Relaxed structures from a DFT study of the aqueous cleavage of the Ge-Ge bond of GeH(SiH3)2-GeH3 (a cluster model of SiGe) by F⁻; 3 further explicit waters

They can include metastable forms and fragments. Learned potentials proposed many of the starting structures.

The reactants' complex (1 F, 2 Ge, 16 H, 3 O and 2 Si atoms, charge -1, singlet), relaxed in B3LYP-D4 in a continuum of water:
24
pbc="F F F"
Si -2.333 0.305 0.215
Ge -0.45 -0.881 -0.656
Si -1.2 -2.825 -1.83
Ge 0.853 0.517 -2.174
F 1.471 1.452 2.414
O 3.133 0.136 0.916
O 0.556 3.375 0.945
O -0.237 -0.29 3.285
H -1.925 1.557 0.899
H -3.09 -0.542 1.175
H -3.241 0.657 -0.91
H 0.459 -1.345 0.506
H -2.085 -2.424 -2.955
H -0.05 -3.585 -2.388
H -1.967 -3.729 -0.932
H 1.262 1.852 -1.52
H 0.017 0.834 -3.432
H 2.136 -0.217 -2.616
H 2.582 -0.497 0.433
H 2.489 0.637 1.491
H 0.904 2.627 1.51
H 0.513 3.001 0.053
H -0.215 -0.999 2.627
H 0.417 0.384 2.943

The products' complex (1 F, 2 Ge, 16 H, 3 O and 2 Si atoms, charge -1, singlet), relaxed in B3LYP-D4 in a continuum of water:
24
pbc="F F F"
Si 0.687 1.68 0.449
Ge -0.596 0.489 -1.173
Si -2.157 -1.158 -0.441
Ge 1.519 -2.371 1.422
F -2.234 1.817 -0.256
O 0.75 -0.566 -2.072
O 2.78 1.024 -2.854
O -2.917 1.963 2.212
H 0.106 1.517 1.806
H 0.715 3.133 0.129
H 2.096 1.199 0.498
H -0.961 1.268 -2.449
H -2.418 -1.023 1.014
H -1.658 -2.541 -0.686
H -3.448 -1.009 -1.165
H 2.773 -1.81 2.112
H 1.836 -2.672 -0.054
H 0.386 -1.335 1.498
H 1.118 -1.243 -1.483
H 1.075 -3.668 2.121
H 3.258 1.25 -2.043
H 2.045 0.423 -2.552
H -2.121 1.736 2.714
H -2.634 1.895 1.252

An intermediate (1 F, 2 Ge, 16 H, 3 O and 2 Si atoms, charge -1, singlet), relaxed in B3LYP-D4 in a continuum of water:
24
pbc="F F F"
Si -0.072 2.115 0.749
Ge -0.206 1.081 -1.405
Si -0.003 -1.251 -1.901
Ge 0.743 -1.461 1.961
F 1.578 1.547 -1.93
O -2.548 -0.967 1.272
O 3.589 0.43 -0.465
O -2.559 0.553 -0.951
H 1.217 1.776 1.398
H -1.203 1.747 1.629
H -0.106 3.589 0.53
H -0.891 1.928 -2.494
H -1.096 -2.053 -1.306
H -0.062 -1.395 -3.382
H 1.311 -1.755 -1.438
H 2.141 -1.073 1.281
H 1.188 -0.959 3.417
H 1.169 -2.986 2.22
H -2.888 -1.859 1.098
H -1.574 -1.102 1.438
H 3.1 -0.103 0.19
H 2.882 0.841 -1.008
H -2.629 0.004 -0.124
H -3.08 1.352 -0.778

A reactant or product on its own (2 Ge, 10 H and 2 Si atoms, singlet), relaxed in B3LYP-D4 in a continuum of water:
14
pbc="F F F"
Si 0.939 -1.906 0.818
Ge -0.486 -0.023 0.448
Si 0.721 2.012 0.784
Ge -1.411 -0.095 -1.809
H 0.193 -3.178 0.631
H 1.5 -1.887 2.195
H 2.068 -1.877 -0.148
H -1.654 -0.079 1.461
H 1.845 2.096 -0.185
H -0.163 3.19 0.58
H 1.283 2.078 2.159
H -2.207 -1.397 -2.033
H -0.274 -0.036 -2.849
H -2.354 1.102 -2.052

A reactant or product on its own (1 F, 1 Ge, 7 H and 2 Si atoms, singlet), relaxed in B3LYP-D4 in a continuum of water:
11
pbc="F F F"
F 0.596 1.262 1.835
Ge -0.312 0.714 0.346
Si 1.343 0.809 -1.389
Si -1.182 -1.435 0.966
H -1.403 1.798 0.21
H 0.71 0.418 -2.673
H 1.881 2.188 -1.49
H 2.442 -0.135 -1.065
H -2.054 -1.297 2.159
H -0.053 -2.347 1.273
H -1.967 -1.975 -0.172

A reactant or product on its own (1 Ge and 4 H atoms, singlet), relaxed in B3LYP-D4 in a continuum of water:
5
pbc="F F F"
Ge 0 0 -0.001
H 1.13 0.026 -1.045
H -1.244 -0.674 -0.605
H -0.348 1.44 0.415
H 0.462 -0.792 1.236
